Relaxed surfaces of Pb3S4Na2 (R-3m)

Miller indices refer to the conventional cell with roughly a = 4.3 Å, c = 42.1 Å. A slab's termination, or an adsorbate's site, needn't be the most stable one. Unless it was free, the lattice is the bulk crystal's, which may come from another functional.

A (1 0 -1 10) slab (12 Na, 18 Pb and 24 S atoms), relaxed in r2SCAN+rVV10 with the first 18 atoms held:
54
Lattice="4.3282 0 0 0 18.7551 0 0 0 29.9469" pbc="T T F"
S 0 8.767 13.001
Pb 2.164 6.649 13.217
Na 2.164 10.323 13.286
S 0 4.574 13.395
Pb 2.164 2.497 13.576
S 0 0.42 13.756
Na 2.164 13.426 13.865
Pb 2.164 17.1 13.934
S 0 14.982 14.151
S 2.164 11.264 15.796
Pb 0 9.146 16.013
Na 0 12.82 16.082
S 2.164 7.072 16.191
Pb 0 4.994 16.371
S 2.164 2.917 16.551
Pb 0 0.842 16.73
Na 0 15.923 16.661
S 2.164 17.479 16.946
Na 2.164 5.14 7.374
S 0 3.639 7.474
Pb 2.164 1.61 7.71
S 0 18.341 7.982
Pb 2.164 16.299 8.146
Na 2.164 8.613 8.176
S 0 14.266 8.337
Pb 2.164 12.181 8.546
S 0 10.065 8.597
S 2.164 6.303 9.831
Pb 0 4.238 10.168
S 2.164 2.048 10.443
Na 0 7.821 10.43
Pb 0 0.041 10.697
S 2.164 16.628 10.894
Na 0 10.865 11.11
Pb 0 14.614 11.098
S 2.164 12.422 11.319
S 0 13.825 18.628
Pb 2.164 11.632 18.849
Na 2.164 15.381 18.837
S 0 9.618 19.052
Pb 2.164 7.45 19.25
S 0 5.444 19.504
Na 2.164 18.425 19.517
Pb 2.164 3.254 19.779
S 0 1.188 20.116
S 2.164 16.181 21.349
Pb 0 14.065 21.4
S 2.164 11.981 21.609
Pb 0 9.948 21.801
Na 0 17.634 21.771
S 2.164 7.906 21.965
Pb 0 5.881 22.237
S 2.164 3.853 22.472
Na 0 2.351 22.573
